Relaxed crystal structures

LiTl2InF6 (Fm-3m), relaxed in HSE06:
{"group": "Fm-3m", "cell": {"a": 8.502}, "sites": [["Tl", "8c", 0.25, 0.25, 0.25], ["Li", "4a", 0, 0, 0], ["In", "4b", 0.5, 0.5, 0.5], ["F", "24e", 0.2541, 0, 0]]}

NaIn2AlF6 (Fm-3m), relaxed in HSE06:
{"group": "Fm-3m", "cell": {"a": 8.396}, "sites": [["In", "8c", 0.25, 0.25, 0.25], ["Na", "4a", 0, 0, 0], ["Al", "4b", 0.5, 0.5, 0.5], ["F", "24e", 0.2824, 0, 0]]}

KTl2InF6 (Fm-3m), relaxed in HSE06:
{"group": "Fm-3m", "cell": {"a": 9.204}, "sites": [["Tl", "8c", 0.25, 0.25, 0.25], ["K", "4a", 0, 0, 0], ["In", "4b", 0.5, 0.5, 0.5], ["F", "24e", 0.2747, 0, 0]]}
